Relaxed structures: F-43m ZnSe(100) on R-3m CaCN2(01-12)

4 cells of ZnSe(100) on 3 of CaCN2(01-12), with [010] along [01-1-1]; the film is strained by −2.6% and −4.7% in the plane and +4.2% along its normal. The learned potential PET-MAD placed the film on the substrate, for up to three pairs of terminations. DFT then relaxed up to 6 Å on each side of the interface, with the rest of the substrate held and the rest of the film rigid, and the same atoms of each slab alone.

The interface (21 C, 21 Ca, 42 N, 28 Se and 28 Zn atoms), relaxed in r2SCAN+rVV10:
140
Lattice="0 5.3789 0 -11.0007 0 0 0 0 53.76" pbc="T T F"
N -9.166 1.681 7.423
N -5.499 1.681 7.423
N -1.832 1.681 7.423
C -9.165 0.521 7.787
C -5.498 0.521 7.787
C -1.831 0.521 7.787
Ca -10.997 3.148 7.865
Ca -7.33 3.148 7.865
Ca -3.663 3.148 7.865
N -9.164 4.724 8.178
N -5.497 4.724 8.178
N -1.83 4.724 8.178
N -7.334 2.965 10.265
N -3.667 2.965 10.265
N 0 2.965 10.265
C -7.334 1.831 10.726
C -3.667 1.831 10.726
C 0 1.831 10.726
Ca -9.166 4.524 10.684
Ca -5.499 4.524 10.684
Ca -1.832 4.524 10.684
N -7.333 0.696 11.187
N -3.666 0.696 11.187
N 0.001 0.696 11.187
N -9.167 4.2 13.145
N -5.5 4.2 13.145
N -1.833 4.2 13.145
Ca -7.334 0.379 13.629
Ca -3.667 0.379 13.629
Ca 0 0.379 13.629
C -9.167 3.069 13.629
C -5.5 3.069 13.629
C -1.833 3.069 13.629
N -9.167 1.938 14.113
N -5.5 1.938 14.113
N -1.833 1.938 14.113
N -7.334 0.071 16.064
N -3.667 0.071 16.064
N 0 0.071 16.064
Ca -9.167 1.629 16.549
Ca -5.5 1.629 16.549
Ca -1.833 1.629 16.549
C -7.334 4.319 16.549
C -3.667 4.319 16.549
C 0 4.319 16.549
N -7.334 3.188 17.033
N -3.667 3.188 17.033
N 0 3.188 17.033
N -9.167 1.321 18.984
N -5.5 1.321 18.984
N -1.833 1.321 18.984
C -9.167 0.19 19.468
C -5.5 0.19 19.468
C -1.833 0.19 19.468
Ca -7.334 2.879 19.468
Ca -3.667 2.879 19.468
Ca 0 2.879 19.468
N -9.167 4.438 19.952
N -5.5 4.438 19.952
N -1.833 4.438 19.952
N -10.992 2.568 21.915
N -7.353 2.584 21.916
N -3.653 2.57 21.908
C -7.355 1.444 22.375
C -3.637 1.433 22.374
C -0.006 1.461 22.448
Ca -5.497 4.146 22.359
Ca -1.816 4.141 22.383
Ca -9.184 4.173 22.369
N -7.358 0.304 22.83
N -3.621 0.296 22.836
N -0.019 0.353 22.98
N -1.786 3.797 24.828
N -9.208 3.924 24.806
N -5.489 3.864 24.754
C -5.501 2.662 25.047
C -9.117 2.773 25.197
N -5.51 1.485 25.324
C -1.856 2.667 25.273
Ca -7.262 5.347 25.261
Ca -3.73 5.349 25.259
Ca -10.993 0.054 25.451
N -9.03 1.626 25.642
N -1.936 1.53 25.764
Zn -2.637 1.798 27.7
Zn -8.627 1.99 27.66
Se -7.012 3.53 28.223
Se -4.407 0.447 28.323
Se -10.082 0.432 28.5
Se -1.396 3.563 28.466
Zn -5.708 2.018 29.713
Zn -8.442 4.629 29.889
Zn -2.977 4.674 29.936
Zn -0.238 2.022 29.961
Se -7.064 0.678 31.276
Se -4.383 3.298 31.321
Se -1.621 0.662 31.405
Se -9.804 3.319 31.398
Zn -8.432 1.95 32.825
Zn -2.998 2.012 32.834
Zn -5.729 4.69 32.79
Zn -0.214 4.678 32.82
Se -9.844 0.643 34.288
Se -4.344 0.643 34.288
Se -7.094 3.333 34.288
Se -1.593 3.333 34.288
Zn -5.719 1.988 35.758
Zn -0.218 1.988 35.758
Zn -8.469 4.678 35.758
Zn -2.969 4.678 35.758
Se -7.094 0.643 37.228
Se -1.593 0.643 37.228
Se -9.844 3.333 37.228
Se -4.344 3.333 37.228
Zn -8.469 1.988 38.699
Zn -2.969 1.988 38.699
Zn -5.719 4.678 38.699
Zn -0.218 4.678 38.699
Se -9.844 0.643 40.169
Se -4.344 0.643 40.169
Se -7.094 3.333 40.169
Se -1.593 3.333 40.169
Zn -5.719 1.988 41.639
Zn -0.218 1.988 41.639
Zn -8.469 4.678 41.639
Zn -2.969 4.678 41.639
Se -7.087 0.656 43.105
Se -1.587 0.656 43.105
Se -9.851 3.321 43.106
Se -4.351 3.321 43.106
Zn -8.468 1.989 44.596
Zn -2.968 1.989 44.596
Zn -5.718 4.679 44.584
Zn -0.218 4.679 44.584
Se -9.641 0.433 46.111
Se -4.141 0.433 46.111
Se -7.3 3.551 46.108
Se -1.799 3.551 46.108
Zn -5.72 1.993 46.266
Zn -0.22 1.993 46.266

The strained slab of F-43m ZnSe(100) alone (28 Se and 28 Zn atoms), relaxed in r2SCAN+rVV10:
56
Lattice="0 5.3789 0 -11.0007 0 0 0 0 32" pbc="T T F"
Zn -8.464 1.979 6.964
Zn -2.964 1.98 6.964
Se -10.041 0.419 7.123
Se -4.542 0.419 7.124
Se -6.882 3.535 7.122
Se -1.382 3.535 7.123
Zn -5.715 1.976 8.636
Zn -0.214 1.976 8.635
Zn -8.463 4.666 8.648
Zn -2.963 4.667 8.648
Se -7.099 0.647 10.128
Se -1.598 0.647 10.129
Se -9.827 3.305 10.128
Se -4.327 3.306 10.128
Zn -8.463 1.977 11.605
Zn -2.962 1.978 11.605
Zn -5.712 4.667 11.581
Zn -0.211 4.666 11.581
Se -9.839 0.633 13.058
Se -4.338 0.633 13.058
Se -7.089 3.323 13.058
Se -1.588 3.323 13.058
Zn -5.713 1.978 14.528
Zn -0.213 1.978 14.528
Zn -8.464 4.667 14.528
Zn -2.963 4.667 14.528
Se -7.089 0.633 15.998
Se -1.588 0.633 15.998
Se -9.839 3.323 15.998
Se -4.338 3.323 15.998
Zn -8.464 1.978 17.468
Zn -2.963 1.978 17.468
Zn -5.713 4.667 17.468
Zn -0.213 4.667 17.468
Se -9.839 0.633 18.939
Se -4.338 0.633 18.939
Se -7.089 3.323 18.939
Se -1.588 3.323 18.939
Zn -5.713 1.978 20.409
Zn -0.213 1.978 20.409
Zn -8.464 4.667 20.409
Zn -2.963 4.667 20.409
Se -7.082 0.646 21.875
Se -1.581 0.646 21.875
Se -9.846 3.311 21.876
Se -4.346 3.311 21.876
Zn -8.463 1.979 23.366
Zn -2.962 1.979 23.366
Zn -5.713 4.668 23.354
Zn -0.212 4.668 23.354
Se -9.636 0.422 24.881
Se -4.135 0.422 24.881
Se -7.294 3.541 24.878
Se -1.794 3.541 24.878
Zn -5.715 1.983 25.036
Zn -0.214 1.983 25.036

The interface (21 C, 21 Ca, 42 N, 28 Se and 28 Zn atoms), relaxed in r2SCAN+rVV10:
140
Lattice="0 5.3789 0 -11.0007 0 0 0 0 56" pbc="T T F"
N -9.166 1.681 7.17
N -5.499 1.681 7.17
N -1.832 1.681 7.17
C -9.165 0.521 7.534
C -5.498 0.521 7.534
C -1.831 0.521 7.534
Ca -10.997 3.148 7.612
Ca -7.33 3.148 7.612
Ca -3.663 3.148 7.612
N -9.164 4.724 7.925
N -5.497 4.724 7.925
N -1.83 4.724 7.925
N -7.334 2.965 10.012
N -3.667 2.965 10.012
N 0 2.965 10.012
Ca -9.166 4.524 10.431
Ca -5.499 4.524 10.431
Ca -1.832 4.524 10.431
C -7.334 1.831 10.472
C -3.667 1.831 10.472
C 0 1.831 10.472
N -7.333 0.696 10.934
N -3.666 0.696 10.934
N 0.001 0.696 10.934
N -9.167 4.2 12.892
N -5.5 4.2 12.892
N -1.833 4.2 12.892
Ca -7.334 0.379 13.376
Ca -3.667 0.379 13.376
Ca 0 0.379 13.376
C -9.167 3.069 13.376
C -5.5 3.069 13.376
C -1.833 3.069 13.376
N -9.167 1.938 13.86
N -5.5 1.938 13.86
N -1.833 1.938 13.86
N -7.334 0.071 15.811
N -3.667 0.071 15.811
N 0 0.071 15.811
Ca -9.167 1.629 16.295
Ca -5.5 1.629 16.295
Ca -1.833 1.629 16.295
C -7.334 4.319 16.295
C -3.667 4.319 16.295
C 0 4.319 16.295
N -7.334 3.188 16.779
N -3.667 3.188 16.779
N 0 3.188 16.779
N -9.167 1.321 18.73
N -5.5 1.321 18.73
N -1.833 1.321 18.73
C -9.167 0.19 19.215
C -5.5 0.19 19.215
C -1.833 0.19 19.215
Ca -7.334 2.879 19.215
Ca -3.667 2.879 19.215
Ca 0 2.879 19.215
N -9.167 4.438 19.699
N -5.5 4.438 19.699
N -1.833 4.438 19.699
N -7.337 2.578 21.645
N -0.001 2.569 21.646
N -3.672 2.556 21.652
C -7.332 1.438 22.098
C -3.665 1.423 22.126
C -0.016 1.431 22.105
Ca -9.173 4.132 22.125
Ca -5.498 4.118 22.148
Ca -1.843 4.1 22.161
N -7.327 0.298 22.553
N -3.657 0.292 22.602
N -0.032 0.294 22.566
N -9.177 3.924 24.561
N -5.522 3.895 24.612
N -1.835 3.883 24.655
C -9.173 2.741 24.924
Ca -7.352 0.096 24.953
Ca -3.669 0.099 25.023
Ca -0.011 0.103 24.965
C -5.528 2.719 25
C -1.832 2.722 25.085
N -9.171 1.581 25.288
N -5.527 1.563 25.386
N -1.831 1.572 25.5
Se -4.459 4.177 27.797
Se -9.672 4.424 27.779
Zn -10.693 0.131 29.518
Zn -5.212 0.145 29.495
Zn -3.123 3.444 29.508
Zn -8.634 3.427 29.558
Se -4.18 1.766 30.939
Se -6.942 4.492 30.916
Se -1.444 4.486 30.884
Se -9.696 1.776 30.969
Zn -8.304 0.425 32.432
Zn -2.814 0.421 32.419
Zn -5.611 3.099 32.389
Zn -0.123 3.11 32.404
Se -6.952 1.775 33.893
Se -1.461 1.768 33.889
Se -4.214 4.447 33.866
Se -9.718 4.453 33.87
Zn -5.585 0.423 35.349
Zn -0.084 0.423 35.349
Zn -8.335 3.113 35.349
Zn -2.834 3.113 35.349
Se -9.71 1.768 36.819
Se -4.21 1.768 36.819
Se -6.96 4.457 36.819
Se -1.459 4.457 36.819
Zn -8.335 0.423 38.289
Zn -2.834 0.423 38.289
Zn -5.585 3.113 38.289
Zn -0.084 3.113 38.289
Se -6.96 1.768 39.76
Se -1.459 1.768 39.76
Se -9.71 4.457 39.76
Se -4.21 4.457 39.76
Zn -5.585 0.423 41.23
Zn -0.084 0.423 41.23
Zn -8.335 3.113 41.23
Zn -2.834 3.113 41.23
Se -9.71 1.768 42.7
Se -4.21 1.768 42.7
Se -6.96 4.457 42.7
Se -1.459 4.457 42.7
Zn -8.349 0.435 44.166
Zn -2.848 0.435 44.166
Zn -5.569 3.102 44.167
Zn -0.068 3.102 44.167
Se -6.96 1.771 45.642
Se -1.46 1.771 45.642
Se -9.71 4.458 45.658
Se -4.209 4.458 45.658
Zn -5.905 0.105 47.047
Zn -0.404 0.105 47.047
Zn -8.01 3.438 47.051
Zn -2.51 3.438 47.051
Se -6.96 4.467 48.8
Se -1.459 4.467 48.8

The strained slab of F-43m ZnSe(100) alone (28 Se and 28 Zn atoms), relaxed in r2SCAN+rVV10:
56
Lattice="0 5.3789 0 -11.0007 0 0 0 0 34.56" pbc="T T F"
Se -9.721 4.467 6.747
Se -4.227 4.465 6.748
Zn -10.757 0.103 8.516
Zn -5.259 0.104 8.517
Zn -8.681 3.457 8.517
Zn -3.182 3.459 8.516
Se -9.72 1.78 9.932
Se -4.219 1.78 9.932
Se -6.97 4.469 9.91
Se -1.47 4.47 9.909
Zn -8.324 0.449 11.402
Zn -2.824 0.449 11.402
Zn -5.617 3.11 11.402
Zn -0.117 3.11 11.401
Se -6.97 1.779 12.882
Se -1.47 1.779 12.882
Se -9.721 4.468 12.857
Se -4.22 4.468 12.857
Zn -5.595 0.434 14.337
Zn -0.095 0.434 14.337
Zn -8.345 3.124 14.337
Zn -2.845 3.124 14.337
Se -9.721 1.779 15.807
Se -4.22 1.779 15.807
Se -6.97 4.468 15.807
Se -1.47 4.468 15.807
Zn -8.345 0.434 17.277
Zn -2.845 0.434 17.277
Zn -5.595 3.124 17.277
Zn -0.095 3.124 17.277
Se -6.97 1.779 18.747
Se -1.47 1.779 18.747
Se -9.721 4.468 18.747
Se -4.22 4.468 18.747
Zn -5.595 0.434 20.217
Zn -0.095 0.434 20.217
Zn -8.345 3.124 20.217
Zn -2.845 3.124 20.217
Se -9.721 1.779 21.687
Se -4.22 1.779 21.687
Se -6.97 4.468 21.687
Se -1.47 4.468 21.687
Zn -8.359 0.446 23.154
Zn -2.859 0.446 23.154
Zn -5.579 3.112 23.155
Zn -0.079 3.112 23.155
Se -6.971 1.782 24.63
Se -1.47 1.782 24.63
Se -9.72 4.469 24.646
Se -4.22 4.469 24.646
Zn -5.915 0.116 26.035
Zn -0.415 0.116 26.035
Zn -8.021 3.449 26.039
Zn -2.521 3.449 26.039
Se -6.97 4.478 27.788
Se -1.47 4.478 27.788
